Relaxed structures from a DFT study of Cl substituting for Ru at the coincidence interface of RuAl(110) with N-terminated TiN(111)

They can include metastable forms and reference structures, such as a clean host or a free molecule. Learned potentials proposed many of the starting structures, and made any amorphous part.

A periodic cell (Al78ClN84Ru77Ti63), relaxed in r2SCAN with the first 68 atoms held:
303
Lattice="-2.9827 8.4365 0 -17.8964 -4.2182 0 0.0428 -0.6317 20.9972" pbc="T T T"
Ti -6.276 -0.769 17.341
Ti -1.321 0.802 17.264
Ti -15.205 1.019 17.34
Ti -4.257 1.421 17.283
Ti -18.213 1.636 17.342
Ti -11.225 5.445 17.327
Ti -3.301 6.458 17.33
Ti -16.229 -4.036 17.393
Ti -11.24 -2.417 17.398
Ti -17.233 -1.185 17.447
Ti -9.238 -0.168 17.371
Ti -12.188 0.432 17.402
Ti -7.21 2.055 17.411
Ti -16.2 3.789 17.416
Ti -5.223 4.242 17.444
Ti -8.235 4.855 17.353
Ti -6.272 7.06 17.384
Ti -14.247 -1.791 17.511
Ti -10.185 2.658 17.452
Ti -13.209 3.204 17.458
Ti -2.273 3.633 17.485
N -17.883 -4.485 18.329
N -19.894 1.172 18.316
N -3.921 3.05 18.325
N -17.866 3.3 18.32
N -6.909 3.782 18.322
N -18.877 -1.853 18.401
N -2.942 0.342 18.428
N -14.887 2.618 18.404
N -9.933 4.431 18.433
N -4.916 5.973 18.383
N -15.898 -2.361 18.492
N -10.828 -0.698 18.526
N -16.986 0.495 18.493
N -5.899 0.877 18.505
N -8.864 1.602 18.53
N -11.845 2.06 18.506
N -12.892 4.904 18.521
N -12.853 -2.908 18.565
N -7.933 -1.406 18.616
N -13.88 -0.031 18.613
N -7.905 6.545 18.618
Ru -12.301 -0.96 19.931
Ru -15.267 -0.964 19.99
Ru -9.402 -0.799 20.03
Ru -6.415 -0.804 19.986
Al -1.974 1.276 20.005
Ru -18.279 -0.886 20.083
Ru -3.489 -0.833 20.1
Al -13.861 1.266 20.127
Ru -9.4 3.31 20.069
Ru -12.399 3.364 20.076
Al -10.833 5.459 20.068
Al -16.813 -3.007 20.161
Al -10.811 -3.02 20.215
Al -19.839 1.221 20.199
Al -16.813 1.253 20.227
Al -10.934 1.277 20.153
Al -7.927 1.266 20.227
Al -4.974 1.277 20.187
Ru -18.278 3.332 20.22
Ru -3.528 3.348 20.229
Ru -15.349 3.351 20.187
Ru -6.46 3.392 20.171
Al -7.901 5.463 20.235
Al -4.966 5.511 20.235
Ru -3.383 7.598 20.181
Al -13.825 -3.034 20.267
Ru -18.415 -2.35 1.171
Ru -15.413 -2.353 1.216
Ru -12.382 -2.326 1.224
Al -13.909 -0.252 1.24
Al -16.878 -0.249 1.244
Ru -15.365 1.84 1.179
Ru -12.412 1.843 1.156
Ru -9.445 1.846 1.209
Ru -18.37 1.871 1.202
Ru -6.457 1.876 1.225
Ru -3.459 1.903 1.187
Al -13.865 3.98 1.24
Al -10.916 3.977 1.205
Ru -12.386 6.124 1.178
Ru -9.46 6.109 1.153
Ru -3.48 6.089 1.211
Al -10.929 -0.233 1.259
Al -7.91 -0.227 1.279
Al -4.963 -0.219 1.28
Al -2.03 -0.232 1.265
Al -19.904 3.978 1.305
Al -16.863 3.98 1.313
Al -7.974 3.984 1.281
Al -1.938 3.99 1.271
Ru -6.478 6.103 1.25
Al -4.989 3.996 1.357
Al -16.915 -2.345 3.327
Al -13.898 -2.343 3.332
Al -10.899 -2.339 3.328
Ru -15.403 -0.237 3.331
Ru -12.412 -0.23 3.334
Al -19.854 1.882 3.319
Al -16.885 1.877 3.325
Al -13.9 1.873 3.311
Al -10.932 1.88 3.324
Al -1.993 1.882 3.346
Ru -15.375 3.985 3.341
Ru -12.407 3.985 3.31
Ru -9.448 3.993 3.333
Al -10.933 6.103 3.301
Al -7.966 6.104 3.334
Ru -18.38 -0.236 3.355
Ru -9.428 -0.223 3.356
Ru -6.45 -0.212 3.364
Ru -3.479 -0.216 3.373
Al -7.933 1.887 3.356
Al -4.95 1.893 3.369
Ru -18.377 3.991 3.361
Ru -6.467 3.992 3.395
Ru -3.457 3.985 3.386
Al -4.968 6.099 3.353
Ru -3.488 8.21 3.357
Ru -15.388 -2.342 5.424
Ru -12.396 -2.337 5.432
Ru -9.433 -2.325 5.439
Al -13.905 -0.229 5.435
Al -10.924 -0.211 5.447
Ru -15.398 1.885 5.432
Ru -12.43 1.893 5.418
Ru -9.425 1.906 5.433
Ru -9.49 6.12 5.407
Ru -3.415 6.104 5.419
Ru -18.396 -2.331 5.457
Al -16.893 -0.23 5.465
Al -7.927 -0.187 5.478
Al -4.994 -0.203 5.487
Al -1.983 -0.219 5.472
Ru -18.378 1.882 5.467
Ru -6.445 1.93 5.521
Ru -3.483 1.883 5.528
Al -19.862 4.006 5.454
Al -16.858 3.992 5.458
Al -13.901 3.997 5.454
Al -10.952 3.994 5.452
Al -7.964 4.019 5.478
Al -4.934 4.011 5.503
Al -1.987 3.982 5.507
Ru -6.466 6.118 5.478
Al -8.162 6.121 7.437
Al -4.77 6.132 7.423
Al -16.875 -2.322 7.482
Al -13.872 -2.327 7.489
Al -10.891 -2.319 7.536
Al -16.885 1.883 7.545
Al -13.943 1.887 7.514
Al -10.919 1.889 7.456
Al -10.969 6.116 7.54
Ru -3.501 -0.257 7.625
Ru -18.401 -0.204 7.616
Ru -15.387 -0.216 7.564
Ru -12.414 -0.215 7.561
Ru -9.422 -0.206 7.556
Ru -0.472 -0.22 7.575
Al -19.84 1.893 7.602
Al -7.926 1.936 7.561
Al -4.976 1.927 7.641
Al -2.014 1.889 7.577
Ru -18.337 3.987 7.575
Ru -15.37 4.004 7.62
Ru -12.449 3.987 7.596
Ru -9.459 4.012 7.588
Ru -6.443 4.096 7.649
Ru -6.45 -0.199 7.686
Ru -3.483 4.043 7.739
Cl -6.451 6.159 9.048
Al -16.875 -0.263 9.536
Al -10.909 -0.238 9.539
Al -19.821 4.091 9.524
Ru -12.458 -2.352 9.62
Ru -18.354 -2.324 9.616
Ru -15.425 -2.31 9.594
Al -13.892 -0.204 9.585
Al -7.99 -0.185 9.597
Al -1.909 -0.139 9.58
Ru -12.342 1.884 9.572
Al -10.948 3.953 9.596
Al -8.06 4.003 9.63
Ru -9.443 -2.334 9.741
Ru -3.44 1.824 9.742
Ru -15.407 1.912 9.693
Ru -9.417 1.862 9.654
Al -1.941 3.939 9.691
Al -16.9 4.03 9.655
Al -5.142 -0.229 9.81
Ru -6.45 2.018 9.754
Al -13.875 3.97 9.779
Ru -9.634 6.04 9.846
Ru -18.337 1.903 9.867
Al -4.85 4.084 9.861
Ru -3.265 6.272 9.977
N -17.861 -4.549 11.235
N -7.969 -1.299 11.217
N -2.945 0.221 11.219
N -19.772 0.981 11.223
N -6.971 3.671 11.211
N -8.017 6.584 11.249
N -16.796 0.538 11.255
N -3.946 3.113 11.327
N -17.836 3.36 11.327
N -9.977 4.337 11.271
N -4.929 5.738 11.252
N -18.836 -1.663 11.413
N -10.923 -0.794 11.373
N -5.93 0.777 11.361
N -14.871 2.842 11.408
N -12.913 4.866 11.374
N -12.876 -2.977 11.465
N -15.879 -2.321 11.49
N -13.849 -0.185 11.475
N -8.929 1.415 11.48
N -11.929 2.151 11.478
Ti -10.628 0.956 12.341
Ti -13.578 1.574 12.313
Ti -2.607 1.95 12.344
Ti -5.65 2.521 12.345
Ti -19.501 2.741 12.27
Ti -6.613 5.399 12.284
Ti -4.609 7.529 12.306
Ti -14.523 -3.412 12.418
Ti -17.525 -2.829 12.4
Ti -9.58 -1.857 12.448
Ti -15.526 -0.646 12.433
Ti -16.514 2.168 12.351
Ti -8.648 3.149 12.396
Ti -12.545 -1.257 12.458
Ti -4.607 -0.285 12.452
Ti -18.546 -0.07 12.51
Ti -7.618 0.349 12.476
Ti -11.595 3.78 12.521
Ti -14.524 4.397 12.543
Ti -3.633 4.727 12.461
Ti -9.58 5.987 12.459
N -1.312 0.788 13.628
N -4.287 1.421 13.644
N -18.182 1.653 13.648
N -5.272 4.217 13.631
N -8.249 4.838 13.636
N -3.273 6.435 13.602
N -6.267 7.011 13.604
N -16.216 -4.03 13.682
N -14.214 -1.799 13.738
N -17.188 -1.194 13.696
N -6.284 -0.794 13.698
N -9.258 -0.187 13.724
N -12.22 0.423 13.734
N -15.206 1.043 13.693
N -7.258 2.037 13.669
N -10.24 2.629 13.706
N -13.218 3.225 13.747
N -2.279 3.611 13.672
N -16.204 3.838 13.743
N -11.24 5.459 13.708
N -11.226 -2.377 13.754
Ti -17.863 -4.562 14.816
Ti -2.964 0.249 14.828
Ti -15.88 -2.303 14.939
Ti -18.875 -1.718 14.878
Ti -7.912 -1.327 14.922
Ti -10.865 -0.721 14.931
Ti -13.871 -0.132 14.931
Ti -16.85 0.481 14.906
Ti -5.947 0.881 14.894
Ti -19.846 1.095 14.883
Ti -8.911 1.503 14.926
Ti -11.895 2.097 14.931
Ti -14.864 2.697 14.931
Ti -3.922 3.091 14.866
Ti -17.856 3.288 14.873
Ti -6.92 3.72 14.851
Ti -9.906 4.331 14.908
Ti -4.983 5.924 14.852
Ti -7.938 6.522 14.88
Ti -12.888 -2.904 14.982
Ti -12.879 4.941 14.96
N -1.644 -0.86 16.041
N -14.532 -3.437 16.128
N -17.53 -2.864 16.062
N -4.613 -0.262 16.098
N -18.532 -0.071 16.108
N -7.59 0.372 16.148
N -13.546 1.545 16.147
N -2.626 1.961 16.057
N -16.54 2.16 16.107
N -5.605 2.578 16.078
N -19.53 2.786 16.055
N -8.579 3.188 16.111
N -11.56 3.761 16.143
N -3.619 4.77 16.058
N -6.593 5.394 16.074
N -9.565 5.999 16.112
N -9.57 -1.83 16.159
N -12.555 -1.247 16.19
N -15.541 -0.677 16.17
N -10.565 0.978 16.161
N -14.533 4.36 16.16

A periodic cell (Al78ClN84Ru77Ti63), relaxed in r2SCAN with the first 68 atoms held:
303
Lattice="-2.9827 8.4365 0 -17.8964 -4.2182 0 0.0428 -0.6317 20.9972" pbc="T T T"
Ti -6.276 -0.769 17.341
Ti -1.321 0.802 17.264
Ti -15.205 1.019 17.34
Ti -4.257 1.421 17.283
Ti -18.213 1.636 17.342
Ti -11.225 5.445 17.327
Ti -3.301 6.458 17.33
Ti -16.229 -4.036 17.393
Ti -11.24 -2.417 17.398
Ti -17.233 -1.185 17.447
Ti -9.238 -0.168 17.371
Ti -12.188 0.432 17.402
Ti -7.21 2.055 17.411
Ti -16.2 3.789 17.416
Ti -5.223 4.242 17.444
Ti -8.235 4.855 17.353
Ti -6.272 7.06 17.384
Ti -14.247 -1.791 17.511
Ti -10.185 2.658 17.452
Ti -13.209 3.204 17.458
Ti -2.273 3.633 17.485
N -17.883 -4.485 18.329
N -19.894 1.172 18.316
N -3.921 3.05 18.325
N -17.866 3.3 18.32
N -6.909 3.782 18.322
N -18.877 -1.853 18.401
N -2.942 0.342 18.428
N -14.887 2.618 18.404
N -9.933 4.431 18.433
N -4.916 5.973 18.383
N -15.898 -2.361 18.492
N -10.828 -0.698 18.526
N -16.986 0.495 18.493
N -5.899 0.877 18.505
N -8.864 1.602 18.53
N -11.845 2.06 18.506
N -12.892 4.904 18.521
N -12.853 -2.908 18.565
N -7.933 -1.406 18.616
N -13.88 -0.031 18.613
N -7.905 6.545 18.618
Ru -12.301 -0.96 19.931
Ru -15.267 -0.964 19.99
Ru -9.402 -0.799 20.03
Ru -6.415 -0.804 19.986
Al -1.974 1.276 20.005
Ru -18.279 -0.886 20.083
Ru -3.489 -0.833 20.1
Al -13.861 1.266 20.127
Ru -9.4 3.31 20.069
Ru -12.399 3.364 20.076
Al -10.833 5.459 20.068
Al -16.813 -3.007 20.161
Al -10.811 -3.02 20.215
Al -19.839 1.221 20.199
Al -16.813 1.253 20.227
Al -10.934 1.277 20.153
Al -7.927 1.266 20.227
Al -4.974 1.277 20.187
Ru -18.278 3.332 20.22
Ru -3.528 3.348 20.229
Ru -15.349 3.351 20.187
Ru -6.46 3.392 20.171
Al -7.901 5.463 20.235
Al -4.966 5.511 20.235
Ru -3.383 7.598 20.181
Al -13.825 -3.034 20.267
Ru -12.413 1.825 1.149
Ru -18.414 -2.359 1.164
Ru -15.413 -2.361 1.218
Ru -12.383 -2.343 1.229
Al -16.877 -0.257 1.243
Al -13.909 -0.265 1.245
Ru -15.366 1.829 1.175
Ru -9.443 1.827 1.198
Ru -18.375 1.861 1.198
Ru -6.459 1.859 1.214
Ru -3.459 1.891 1.178
Al -13.865 3.965 1.244
Al -10.917 3.96 1.2
Ru -12.384 6.105 1.183
Ru -9.461 6.091 1.151
Ru -6.481 6.091 1.244
Ru -3.485 6.079 1.204
Al -10.931 -0.253 1.26
Al -7.911 -0.247 1.272
Al -4.968 -0.234 1.267
Al -2.032 -0.241 1.256
Al -19.906 3.969 1.302
Al -16.866 3.97 1.317
Al -7.976 3.968 1.272
Al -4.992 3.982 1.343
Al -1.938 3.98 1.262
Al -16.922 -2.36 3.329
Al -10.902 -2.374 3.343
Ru -18.388 -0.25 3.344
Ru -15.408 -0.251 3.338
Ru -12.411 -0.271 3.342
Ru -6.446 -0.253 3.348
Al -13.904 1.847 3.302
Al -10.913 1.841 3.286
Al -19.896 1.867 3.312
Al -16.889 1.862 3.312
Al -7.931 1.852 3.33
Al -4.95 1.864 3.333
Al -1.997 1.864 3.324
Ru -15.378 3.956 3.344
Ru -12.395 3.952 3.308
Ru -9.446 3.959 3.324
Al -10.913 6.069 3.321
Al -7.972 6.071 3.327
Al -4.97 6.077 3.338
Ru -3.5 8.197 3.35
Al -13.902 -2.369 3.351
Ru -9.419 -0.266 3.351
Ru -3.484 -0.244 3.351
Ru -18.394 3.977 3.358
Ru -6.468 3.963 3.373
Ru -3.465 3.966 3.365
Ru -18.423 -2.352 5.449
Ru -9.413 -2.385 5.439
Ru -15.415 -2.334 5.442
Al -13.888 -0.274 5.44
Al -10.911 -0.288 5.444
Ru -12.376 1.837 5.359
Ru -9.41 1.845 5.404
Ru -18.428 1.858 5.401
Al -13.865 3.944 5.441
Al -19.9 3.99 5.445
Al -16.904 3.967 5.444
Ru -9.438 6.062 5.446
Ru -6.466 6.074 5.437
Ru -3.485 6.081 5.445
Ru -12.398 -2.4 5.466
Al -7.912 -0.263 5.464
Al -4.973 -0.257 5.468
Al -16.927 -0.25 5.465
Al -2.016 -0.248 5.456
Ru -15.412 1.856 5.454
Ru -6.437 1.855 5.461
Ru -3.491 1.863 5.475
Al -10.932 3.953 5.462
Al -7.95 3.959 5.453
Al -4.956 3.971 5.471
Al -2 3.967 5.48
Al -13.776 1.823 7.346
Al -10.878 1.827 7.41
Al -17.044 1.872 7.44
Al -13.911 -2.382 7.501
Al -10.848 -2.395 7.533
Al -16.934 -2.348 7.481
Ru -9.401 -0.282 7.549
Al -7.907 1.845 7.513
Al -19.904 1.874 7.526
Al -10.914 6.044 7.529
Al -7.974 6.059 7.521
Al -4.969 6.068 7.532
Ru -12.388 -0.282 7.604
Ru -6.425 -0.277 7.638
Ru -3.512 -0.287 7.611
Ru -0.546 -0.27 7.564
Ru -18.429 -0.216 7.639
Ru -15.397 -0.236 7.56
Al -4.972 1.858 7.591
Al -2.041 1.855 7.553
Ru -15.379 3.925 7.581
Ru -18.398 3.97 7.553
Ru -9.426 3.953 7.574
Ru -6.445 3.985 7.589
Ru -3.484 3.991 7.642
Ru -12.447 3.906 7.656
Cl -15.23 1.525 9.229
Al -19.951 4.027 9.517
Ru -12.43 -2.52 9.586
Ru -18.422 -2.375 9.61
Ru -15.504 -2.329 9.582
Al -13.802 -0.463 9.627
Al -10.854 -0.398 9.586
Al -16.996 -0.301 9.634
Al -7.938 -0.281 9.556
Al -2.074 -0.235 9.581
Ru -12.199 1.823 9.561
Ru -9.386 1.784 9.607
Al -10.838 3.915 9.624
Al -7.923 3.911 9.568
Al -4.922 3.913 9.645
Al -17.029 4.025 9.603
Ru -9.359 -2.432 9.698
Al -5.014 -0.271 9.725
Ru -3.459 1.825 9.727
Ru -6.451 1.871 9.722
Al -2.016 3.922 9.694
Ru -18.597 1.961 9.787
Ru -9.418 5.997 9.812
Ru -6.453 5.979 9.766
Al -13.829 3.871 9.933
Ru -3.55 6.151 9.853
N -7.94 -1.343 11.18
N -0.004 -0.322 11.243
N -1.998 5.233 11.204
N -7.907 6.615 11.182
N -2.95 0.296 11.28
N -4.001 3.143 11.294
N -17.782 3.309 11.269
N -6.976 3.609 11.263
N -9.938 4.341 11.306
N -5.012 5.911 11.268
N -18.864 -1.635 11.397
N -16.874 0.485 11.355
N -5.912 0.775 11.365
N -14.795 2.828 11.428
N -12.886 4.879 11.399
N -12.854 -2.938 11.489
N -15.874 -2.323 11.492
N -10.916 -0.739 11.457
N -13.848 -0.097 11.458
N -8.941 1.44 11.477
N -11.93 2.171 11.476
Ti -2.636 1.995 12.344
Ti -5.658 2.549 12.346
Ti -19.478 2.765 12.277
Ti -14.523 -3.409 12.405
Ti -17.542 -2.812 12.38
Ti -9.569 -1.838 12.426
Ti -15.531 -0.622 12.376
Ti -7.612 0.36 12.435
Ti -10.623 0.981 12.359
Ti -13.571 1.606 12.411
Ti -16.461 2.179 12.356
Ti -8.626 3.154 12.39
Ti -3.645 4.767 12.414
Ti -6.601 5.379 12.43
Ti -4.602 7.618 12.402
Ti -12.549 -1.233 12.454
Ti -4.62 -0.238 12.47
Ti -18.518 -0.05 12.493
Ti -11.572 3.794 12.524
Ti -9.565 5.981 12.464
Ti -14.526 4.432 12.552
N -1.313 0.844 13.645
N -18.192 1.662 13.635
N -5.28 4.231 13.639
N -3.284 6.454 13.612
N -6.274 7.037 13.643
N -16.213 -4.016 13.664
N -14.214 -1.791 13.735
N -17.195 -1.177 13.695
N -6.278 -0.789 13.686
N -9.243 -0.181 13.726
N -15.207 1.041 13.698
N -4.288 1.442 13.659
N -7.261 2.025 13.68
N -10.234 2.635 13.726
N -2.309 3.653 13.66
N -16.198 3.841 13.727
N -8.249 4.84 13.654
N -11.222 5.473 13.703
N -11.219 -2.361 13.762
N -12.221 0.437 13.753
N -13.2 3.246 13.769
Ti -17.858 -4.545 14.814
Ti -2.969 0.258 14.842
Ti -15.887 -2.3 14.925
Ti -18.896 -1.717 14.883
Ti -7.898 -1.318 14.913
Ti -10.87 -0.715 14.932
Ti -13.882 -0.131 14.936
Ti -16.86 0.499 14.898
Ti -5.949 0.881 14.888
Ti -19.865 1.117 14.863
Ti -8.91 1.503 14.929
Ti -14.862 2.714 14.946
Ti -3.945 3.108 14.864
Ti -17.857 3.291 14.861
Ti -6.929 3.712 14.87
Ti -9.891 4.335 14.914
Ti -4.982 5.929 14.871
Ti -7.934 6.535 14.89
Ti -12.894 -2.907 14.982
Ti -11.891 2.101 14.96
Ti -12.869 4.946 14.961
N -1.642 -0.853 16.047
N -14.536 -3.43 16.124
N -17.534 -2.851 16.06
N -4.617 -0.257 16.105
N -18.537 -0.06 16.1
N -7.59 0.373 16.148
N -2.633 1.977 16.058
N -16.542 2.166 16.108
N -5.61 2.58 16.085
N -19.528 2.794 16.053
N -8.58 3.187 16.119
N -11.554 3.769 16.146
N -3.621 4.778 16.06
N -6.592 5.397 16.082
N -9.563 6.005 16.115
N -9.566 -1.824 16.157
N -12.556 -1.247 16.191
N -15.547 -0.677 16.168
N -10.563 0.98 16.165
N -13.547 1.547 16.151
N -14.53 4.368 16.162

A periodic cell (Al78ClN84Ru77Ti63), relaxed in r2SCAN with the first 68 atoms held:
303
Lattice="-2.9827 8.4365 0 -17.8964 -4.2182 0 0.0428 -0.6317 20.9972" pbc="T T T"
Ti -6.276 -0.769 17.341
Ti -1.321 0.802 17.264
Ti -15.205 1.019 17.34
Ti -4.257 1.421 17.283
Ti -18.213 1.636 17.342
Ti -11.225 5.445 17.327
Ti -3.301 6.458 17.33
Ti -16.229 -4.036 17.393
Ti -11.24 -2.417 17.398
Ti -17.233 -1.185 17.447
Ti -9.238 -0.168 17.371
Ti -12.188 0.432 17.402
Ti -7.21 2.055 17.411
Ti -16.2 3.789 17.416
Ti -5.223 4.242 17.444
Ti -8.235 4.855 17.353
Ti -6.272 7.06 17.384
Ti -14.247 -1.791 17.511
Ti -10.185 2.658 17.452
Ti -13.209 3.204 17.458
Ti -2.273 3.633 17.485
N -17.883 -4.485 18.329
N -19.894 1.172 18.316
N -3.921 3.05 18.325
N -17.866 3.3 18.32
N -6.909 3.782 18.322
N -18.877 -1.853 18.401
N -2.942 0.342 18.428
N -14.887 2.618 18.404
N -9.933 4.431 18.433
N -4.916 5.973 18.383
N -15.898 -2.361 18.492
N -10.828 -0.698 18.526
N -16.986 0.495 18.493
N -5.899 0.877 18.505
N -8.864 1.602 18.53
N -11.845 2.06 18.506
N -12.892 4.904 18.521
N -12.853 -2.908 18.565
N -7.933 -1.406 18.616
N -13.88 -0.031 18.613
N -7.905 6.545 18.618
Ru -12.301 -0.96 19.931
Ru -15.267 -0.964 19.99
Ru -9.402 -0.799 20.03
Ru -6.415 -0.804 19.986
Al -1.974 1.276 20.005
Ru -18.279 -0.886 20.083
Ru -3.489 -0.833 20.1
Al -13.861 1.266 20.127
Ru -9.4 3.31 20.069
Ru -12.399 3.364 20.076
Al -10.833 5.459 20.068
Al -16.813 -3.007 20.161
Al -10.811 -3.02 20.215
Al -19.839 1.221 20.199
Al -16.813 1.253 20.227
Al -10.934 1.277 20.153
Al -7.927 1.266 20.227
Al -4.974 1.277 20.187
Ru -18.278 3.332 20.22
Ru -3.528 3.348 20.229
Ru -15.349 3.351 20.187
Ru -6.46 3.392 20.171
Al -7.901 5.463 20.235
Al -4.966 5.511 20.235
Ru -3.383 7.598 20.181
Al -13.825 -3.034 20.267
Ru -9.459 6.093 1.149
Ru -18.413 -2.358 1.161
Ru -15.417 -2.358 1.207
Ru -12.382 -2.333 1.222
Al -16.876 -0.253 1.241
Al -13.909 -0.256 1.242
Ru -15.364 1.836 1.18
Ru -12.411 1.836 1.16
Ru -9.448 1.83 1.211
Ru -18.372 1.864 1.204
Ru -6.459 1.859 1.218
Ru -3.455 1.89 1.177
Al -13.863 3.972 1.246
Al -10.919 3.964 1.209
Ru -12.383 6.112 1.18
Ru -6.473 6.089 1.238
Ru -3.477 6.079 1.208
Al -10.93 -0.244 1.266
Al -7.913 -0.243 1.278
Al -4.963 -0.234 1.269
Al -2.025 -0.242 1.255
Al -19.902 3.968 1.302
Al -16.865 3.971 1.312
Al -7.976 3.966 1.274
Al -4.985 3.98 1.343
Al -1.933 3.982 1.26
Al -16.923 -2.356 3.313
Al -13.929 -2.352 3.295
Al -10.887 -2.357 3.323
Ru -6.439 -0.25 3.349
Ru -18.38 -0.245 3.345
Ru -15.411 -0.24 3.332
Ru -12.419 -0.238 3.343
Al -19.871 1.868 3.335
Al -16.884 1.869 3.325
Al -13.899 1.864 3.333
Al -10.931 1.855 3.348
Al -4.938 1.863 3.334
Al -1.985 1.864 3.322
Ru -15.383 3.972 3.342
Ru -12.403 3.965 3.323
Ru -9.441 3.953 3.332
Al -10.914 6.072 3.317
Al -7.948 6.069 3.301
Al -4.955 6.073 3.336
Ru -9.421 -0.256 3.364
Ru -3.469 -0.244 3.35
Al -7.937 1.853 3.354
Ru -18.388 3.975 3.359
Ru -6.457 3.956 3.371
Ru -3.449 3.967 3.363
Ru -3.489 8.193 3.351
Ru -18.403 -2.356 5.442
Ru -15.415 -2.353 5.408
Ru -12.459 -2.352 5.356
Al -13.924 -0.222 5.447
Al -10.946 -0.245 5.448
Al -7.934 3.934 5.447
Al -10.908 3.954 5.449
Ru -9.383 6.067 5.392
Ru -6.443 6.067 5.428
Ru -9.415 -2.365 5.463
Al -7.894 -0.265 5.475
Al -4.945 -0.251 5.472
Al -1.995 -0.253 5.46
Al -16.906 -0.243 5.466
Ru -9.413 1.813 5.465
Ru -6.418 1.844 5.467
Ru -18.383 1.867 5.455
Ru -15.412 1.876 5.455
Ru -12.428 1.894 5.47
Ru -3.465 1.862 5.473
Al -19.885 3.974 5.451
Al -16.88 3.97 5.465
Al -13.919 3.979 5.455
Al -4.933 3.964 5.461
Al -1.977 3.974 5.475
Ru -3.465 6.077 5.45
Al -11.103 -2.35 7.349
Al -13.92 -2.343 7.439
Al -10.736 6.047 7.425
Al -16.913 -2.354 7.481
Al -7.883 1.822 7.526
Al -13.96 1.886 7.55
Al -10.902 1.854 7.491
Al -7.923 6.049 7.5
Al -4.941 6.069 7.535
Ru -9.423 -0.337 7.589
Ru -3.479 -0.285 7.611
Ru -0.511 -0.273 7.569
Ru -18.414 -0.223 7.615
Ru -15.421 -0.233 7.581
Ru -12.433 -0.231 7.591
Al -19.869 1.871 7.551
Al -16.919 1.87 7.555
Al -4.937 1.853 7.585
Al -2.006 1.855 7.554
Ru -9.398 3.943 7.559
Ru -18.376 3.975 7.567
Ru -12.428 4.024 7.607
Ru -6.403 3.976 7.572
Ru -3.455 3.993 7.637
Ru -6.402 -0.289 7.658
Ru -15.379 3.982 7.66
Cl -9.559 -2.32 9.126
Al -7.86 3.897 9.541
Al -19.903 4.021 9.526
Ru -18.375 -2.378 9.612
Ru -12.591 -2.372 9.611
Ru -15.443 -2.347 9.575
Al -16.926 -0.289 9.568
Al -7.842 -0.271 9.645
Al -13.935 -0.176 9.6
Al -10.993 -0.17 9.602
Al -2.033 -0.224 9.587
Ru -9.327 1.766 9.624
Ru -12.345 1.92 9.59
Al -10.752 3.841 9.588
Al -4.882 3.922 9.637
Al -16.957 3.976 9.637
Al -4.954 -0.262 9.744
Ru -3.424 1.833 9.724
Ru -15.506 1.86 9.735
Ru -6.396 1.873 9.715
Al -1.968 3.927 9.675
Ru -18.48 1.94 9.804
Ru -9.27 5.966 9.779
Ru -6.409 5.982 9.763
Al -13.925 3.894 9.919
Ru -3.516 6.158 9.868
N -0.012 -0.309 11.224
N -1.963 5.239 11.184
N -7.872 6.633 11.213
N -7.891 -1.278 11.27
N -2.95 0.306 11.276
N -16.744 0.501 11.291
N -3.994 3.144 11.291
N -17.851 3.345 11.311
N -6.969 3.605 11.269
N -9.98 4.365 11.276
N -5.006 5.908 11.267
N -18.852 -1.621 11.385
N -10.907 -0.773 11.387
N -5.903 0.787 11.378
N -14.88 2.839 11.418
N -12.969 4.84 11.435
N -12.866 -2.974 11.474
N -15.877 -2.31 11.476
N -13.843 -0.185 11.485
N -8.923 1.426 11.497
N -11.928 2.132 11.505
Ti -9.556 -1.855 12.332
Ti -13.577 1.572 12.334
Ti -2.63 2.006 12.342
Ti -19.503 2.785 12.287
Ti -14.539 -3.409 12.412
Ti -17.541 -2.795 12.384
Ti -10.606 0.977 12.377
Ti -16.517 2.171 12.364
Ti -5.651 2.559 12.355
Ti -8.63 3.16 12.374
Ti -3.652 4.775 12.399
Ti -6.602 5.38 12.431
Ti -9.569 6 12.417
Ti -4.607 7.63 12.404
Ti -12.542 -1.257 12.46
Ti -15.528 -0.647 12.46
Ti -4.614 -0.226 12.487
Ti -18.54 -0.028 12.456
Ti -7.589 0.367 12.486
Ti -11.619 3.814 12.456
Ti -14.552 4.399 12.598
N -1.314 0.849 13.641
N -18.198 1.664 13.635
N -2.294 3.663 13.648
N -5.275 4.235 13.641
N -8.255 4.845 13.645
N -3.288 6.459 13.608
N -6.272 7.04 13.649
N -16.226 -4.013 13.67
N -14.21 -1.806 13.742
N -17.198 -1.173 13.69
N -6.269 -0.791 13.697
N -9.253 -0.197 13.712
N -12.218 0.42 13.743
N -15.206 1.043 13.706
N -4.281 1.452 13.667
N -7.262 2.041 13.693
N -10.238 2.633 13.715
N -11.233 5.467 13.675
N -11.221 -2.374 13.753
N -13.213 3.217 13.763
N -16.219 3.833 13.751
Ti -17.865 -4.541 14.819
Ti -2.965 0.268 14.848
Ti -15.881 -2.303 14.932
Ti -18.877 -1.709 14.868
Ti -7.909 -1.323 14.912
Ti -10.858 -0.73 14.928
Ti -13.87 -0.135 14.939
Ti -16.872 0.49 14.902
Ti -5.946 0.89 14.905
Ti -19.866 1.122 14.861
Ti -8.909 1.5 14.941
Ti -11.904 2.094 14.942
Ti -3.938 3.115 14.86
Ti -17.855 3.293 14.87
Ti -6.93 3.714 14.867
Ti -9.895 4.324 14.894
Ti -4.978 5.932 14.87
Ti -7.936 6.533 14.893
Ti -12.899 -2.902 14.991
Ti -14.87 2.687 14.95
Ti -12.88 4.943 14.958
N -1.642 -0.85 16.048
N -14.54 -3.434 16.132
N -17.536 -2.848 16.062
N -4.616 -0.256 16.106
N -18.538 -0.058 16.101
N -7.589 0.372 16.149
N -2.63 1.983 16.056
N -16.547 2.162 16.112
N -5.603 2.585 16.086
N -19.534 2.794 16.053
N -8.582 3.19 16.116
N -11.556 3.765 16.137
N -3.619 4.781 16.059
N -6.593 5.399 16.083
N -9.567 5.997 16.107
N -9.565 -1.831 16.156
N -12.557 -1.249 16.194
N -15.549 -0.676 16.169
N -10.562 0.977 16.159
N -13.544 1.546 16.152
N -14.531 4.361 16.162
